Relaxed point defects in RuTaO5 (P21/c)

Each is one defect in a periodic cell, named by the atoms that it adds and removes. Nearby atoms may have rearranged, and its site needn't be the most stable one. Unless it was free, the lattice is the bulk crystal's, which may come from another functional.

One O vacancy (O79Ru16Ta16, net moment 0.6 μB), relaxed in r2SCAN:
111
Lattice="-11.3845 0 -5.3366 13.8421 0 -5.201 15.0709 -9.5504 -10.4697" pbc="T T T"
Ru 15.879 -9.484 -19.505
O 17.674 -8.708 -19.057
O 15.168 -8.07 -18.488
O 12.349 -8.624 -18.259
Ta 11.885 -7.084 -17.169
Ta 21.428 -9.473 -16.958
O 19.685 -8.783 -17.047
Ru 15.322 -7.225 -16.86
O 10.726 -5.623 -16.472
O 17.086 -8.022 -16.424
O 14.572 -8.621 -15.85
O 11.795 -8.064 -15.602
O 9.225 -8.744 -15.082
O 21.827 -8.588 -15.1
O 15.557 -6.3 -15.036
Ru 4.715 -7.112 -14.672
Ru 17.333 -7.094 -14.599
Ta 11.163 -4.799 -14.605
O 6.446 -7.889 -14.462
O 12.905 -5.488 -14.465
O 19.132 -7.815 -14.405
Ta 8.189 -7.217 -14.33
Ru 14.659 -9.495 -14.236
Ta 20.864 -7.352 -13.94
O 16.457 -8.699 -13.78
O 10.084 -6.295 -13.832
O 13.938 -8.084 -13.22
O 7.538 -5.765 -13.168
O 4.829 -6.253 -13.057
O 11.165 -8.651 -12.984
O 17.455 -6.255 -12.969
O 11.153 -3.847 -13.003
O 8.666 -8.016 -12.485
O 2.337 -5.625 -12.488
O 8.64 -3.15 -12.524
O 14.926 -5.622 -12.418
O 21.201 -8.037 -12.27
Ta 10.56 -7.117 -11.992
Ru 4.127 -4.846 -12.031
Ru 16.729 -4.836 -11.965
O -0.255 -6.396 -11.881
O 12.296 -6.427 -11.845
Ta 7.718 -4.551 -11.767
O 5.891 -4.151 -11.75
O 18.444 -8.864 -11.707
Ru 14.031 -7.211 -11.609
O 15.82 -8.012 -11.153
O 9.332 -5.687 -11.174
O 3.225 -3.256 -11.222
O 6.955 -1.655 -10.699
O 13.32 -8.618 -10.581
O 19.571 -6.256 -10.592
O 0.71 -3.854 -10.647
O 13.341 -3.844 -10.58
O 10.557 -8.023 -10.358
O 4.235 -5.701 -10.409
O 16.816 -5.703 -10.352
O -2.059 -3.281 -10.442
O 10.476 -3.335 -10.424
O 4.181 -0.934 -10.416
O 14.308 -6.311 -9.787
O 7.938 -4.07 -9.82
O 1.683 -1.537 -9.849
Ru 3.458 -2.333 -9.397
Ta 9.929 -4.836 -9.317
O -0.935 -0.702 -9.258
O 11.685 -5.485 -9.21
O 5.195 -3.128 -9.151
Ru 0.797 -4.72 -9.034
Ru 13.426 -4.72 -8.97
Ta 6.925 -2.503 -8.99
O 2.591 -3.933 -8.575
O 8.873 -1.571 -8.578
O -3.724 -1.513 -8.643
O 8.854 -6.35 -8.53
O 15.233 -3.928 -8.515
O 6.378 -5.638 -8.102
O 6.343 -0.893 -8.086
O 0.092 -3.299 -8.016
O 12.711 -3.311 -7.952
O 3.598 -1.475 -7.778
O 9.918 -3.873 -7.743
O 7.408 -3.23 -7.176
O 1.1 -0.842 -7.219
Ta -3.216 -2.287 -6.777
Ru 2.898 -0.054 -6.765
Ta 9.336 -2.312 -6.695
O 11.083 -1.669 -6.566
O -1.5 -1.636 -6.609
O 4.615 -4.061 -6.549
Ta 6.354 -4.753 -6.427
Ru 0.239 -2.444 -6.397
Ta -6.323 -0.114 -6.399
Ru 12.817 -2.454 -6.333
O -4.343 -0.846 -5.988
O 2.008 -3.238 -5.949
O 8.257 -0.816 -5.931
O 5.718 -1.452 -5.474
O 2.99 -0.917 -5.149
O 6.783 -3.906 -4.576
O 0.487 -1.529 -4.573
Ru 2.272 -2.329 -4.12
Ta -3.899 -0.067 -4.12
Ta 8.731 -0.006 -4.077
O -2.149 -0.724 -3.995
O 4.019 -3.088 -3.9
Ta 5.75 -2.352 -3.878
O 5.155 -0.837 -2.79
O 2.369 -1.476 -2.499
O -0.149 -0.858 -1.947
Ru 1.632 -0.059 -1.491
